Relaxed structures: Fm-3m TiN(100) on I4/mmm MoSi2(001)

9 cells of TiN(100) on 8 of MoSi2(001), with [01-1] along [110]; the film is strained by +0.7% and +0.7% in the plane and −0.1% along its normal. The learned potential PET-MAD placed the film on the substrate, for up to three pairs of terminations. DFT then relaxed up to 6 Å on each side of the interface, with the rest of the substrate held and the rest of the film rigid, and the same atoms of each slab alone.

The strained slab of Fm-3m TiN(100) alone (54 N and 54 Ti atoms), relaxed in r2SCAN+rVV10:
108
Lattice="6.3958 6.3958 0 -6.3958 6.3958 0 0 0 24" pbc="T T F"
N -0.518 3.727 6.72
N -2.65 5.859 6.72
N 1.614 5.859 6.72
N -4.782 7.99 6.72
N -0.518 7.991 6.72
N 3.746 7.991 6.72
N -2.65 10.122 6.72
N 1.614 10.123 6.72
N -0.518 12.254 6.72
Ti -0.518 1.595 6.883
Ti -2.65 3.727 6.883
Ti 1.614 3.727 6.883
Ti -4.782 5.859 6.883
Ti -0.518 5.859 6.883
Ti 3.746 5.859 6.883
Ti -2.65 7.99 6.883
Ti 1.614 7.991 6.883
Ti -0.518 10.122 6.883
N -0.517 1.595 8.842
N -2.65 3.727 8.842
N 1.614 3.727 8.842
N -4.782 5.859 8.842
N -0.518 5.859 8.842
N 3.746 5.859 8.842
N -2.65 7.991 8.842
N 1.614 7.991 8.842
N -0.518 10.123 8.842
Ti -0.518 3.727 8.904
Ti -2.649 5.859 8.904
Ti 1.614 5.858 8.904
Ti -4.782 7.991 8.903
Ti -0.518 7.991 8.904
Ti 3.747 7.991 8.904
Ti -2.649 10.123 8.904
Ti 1.614 10.123 8.904
Ti -0.518 12.255 8.904
Ti -0.518 1.595 10.943
Ti -2.649 3.727 10.943
Ti 1.615 3.727 10.943
Ti -4.781 5.859 10.943
Ti -0.517 5.859 10.943
Ti 3.746 5.859 10.943
Ti -2.649 7.991 10.943
Ti 1.615 7.991 10.943
Ti -0.517 10.123 10.943
N -0.517 3.727 10.985
N -2.649 5.859 10.985
N 1.614 5.859 10.985
N -4.781 7.991 10.985
N -0.517 7.991 10.985
N 3.746 7.991 10.985
N -2.649 10.123 10.985
N 1.614 10.123 10.985
N -0.518 12.255 10.985
N -0.516 1.594 13.041
N -2.648 3.726 13.041
N 1.616 3.726 13.041
N -4.78 5.858 13.041
N -0.516 5.858 13.041
N 3.748 5.858 13.041
N -2.648 7.99 13.041
N 1.616 7.99 13.041
N -0.516 10.122 13.041
Ti -0.518 3.727 13.07
Ti -2.65 5.859 13.07
Ti 1.614 5.859 13.07
Ti -4.782 7.991 13.07
Ti -0.518 7.991 13.07
Ti 3.745 7.991 13.07
Ti -2.65 10.123 13.07
Ti 1.613 10.123 13.07
Ti -0.518 12.255 13.07
Ti -0.518 1.593 15.146
Ti -2.65 3.725 15.146
Ti 1.614 3.725 15.146
Ti -4.782 5.857 15.146
Ti -0.518 5.857 15.146
Ti 3.746 5.857 15.146
Ti -2.65 7.989 15.146
Ti 1.614 7.989 15.146
Ti -0.518 10.121 15.146
N -0.516 3.725 15.165
N -2.648 5.857 15.165
N 1.615 5.857 15.165
N -4.78 7.989 15.165
N -0.516 7.989 15.165
N 3.748 7.989 15.165
N -2.648 10.121 15.165
N 1.615 10.121 15.165
N -0.516 12.253 15.165
Ti -0.516 3.724 17.139
Ti -2.648 5.856 17.139
Ti 1.616 5.856 17.139
Ti -4.779 7.988 17.139
Ti -0.516 7.988 17.139
Ti 3.748 7.988 17.139
Ti -2.648 10.12 17.139
Ti 1.616 10.12 17.139
Ti -0.516 12.252 17.139
N -0.515 1.595 17.313
N -2.647 3.727 17.313
N 1.617 3.727 17.313
N -4.779 5.859 17.313
N -0.515 5.859 17.313
N 3.749 5.859 17.313
N -2.647 7.991 17.313
N 1.617 7.991 17.313
N -0.515 10.123 17.313
